Relaxed crystal structures

ScOsSi (Pnma), no spin, relaxed in r2SCAN:
{"group": "Pnma", "cell": {"a": 6.638, "b": 4.107, "c": 7.064}, "sites": [["Sc", "4c", -0.0018, 0.25, 0.1827], ["Os", "4c", 0.1588, 0.25, 0.5584], ["Si", "4c", 0.2962, 0.25, 0.8818]]}

ScOsSi (P-62m), no spin, relaxed in r2SCAN:
{"group": "P-62m", "cell": {"a": 6.883, "c": 3.358}, "sites": [["Sc", "3g", 0.5983, 0, 0.5], ["Os", "3f", 0.254, 0, 0], ["Si", "2c", "1/3", "2/3", 0], ["Si", "1b", 0, 0, 0.5]]}

Sc12Co5Al (Immm), relaxed in PBEsol:
{"group": "Immm", "cell": {"a": 8.501, "b": 8.578, "c": 9.105}, "sites": [["Sc", "8l", 0, 0.3021, 0.3182], ["Sc", "8m", 0.1932, 0, 0.2242], ["Sc", "8n", 0.1838, 0.2787, 0], ["Co", "2a", 0, 0, 0], ["Co", "4e", 0.3582, 0, 0], ["Co", "4j", 0.5, 0, 0.3802], ["Al", "2c", 0.5, 0.5, 0]]}

Sc6Ni2Si (Immm), relaxed in r2SCAN:
{"group": "Immm", "cell": {"a": 8.644, "b": 8.71, "c": 9.239}, "sites": [["Sc", "8l", 0, 0.3012, 0.233], ["Sc", "8m", 0.1991, 0, 0.1723], ["Sc", "8n", 0.2868, 0.3182, 0], ["Ni", "4g", 0, 0.1531, 0], ["Ni", "4i", 0, 0, 0.3705], ["Si", "2b", 0, 0.5, 0.5], ["Si", "2d", 0.5, 0, 0.5]]}

Sc6Ni2Si (P-62m), relaxed in r2SCAN:
{"group": "P-62m", "cell": {"a": 6.813, "c": 4.336}, "sites": [["Sc", "3f", 0.2691, 0, 0], ["Sc", "3g", 0.5871, 0, 0.5], ["Ni", "2c", "1/3", "2/3", 0], ["Si", "1b", 0, 0, 0.5]]}
